Relaxed point defects in ZrSnIr (F-43m)

Each is one defect in a periodic cell, named by the atoms that it adds and removes. Nearby atoms may have rearranged, and its site needn't be the most stable one. Unless it was free, the lattice is the bulk crystal's, which may come from another functional.

One interstitial O atom (Ir4OSn4Zr4), relaxed in r2SCAN with the lattice free:
13
Lattice="-0.0507 -0.0848 -6.3856 6.3856 -0.0848 0.0507 0.0838 -6.5355 -0.0837" pbc="T T T"
Sn 3.19 -0.205 -6.278
Sn 6.187 -3.597 -6.142
Ir 1.655 -5.018 -4.865
Ir 4.784 -1.806 -4.739
Sn 3.517 -3.694 -3.472
Zr 0.216 -3.413 -3.114
Zr 3.149 -0.161 -3.103
Sn 6.323 -0.205 -3.145
O 1.908 -3.52 -1.863
Ir 4.91 -5.018 -1.61
Ir 1.582 -1.491 -1.537
Zr 3.159 -3.413 -0.171
Zr 0.045 -0.006 0.001
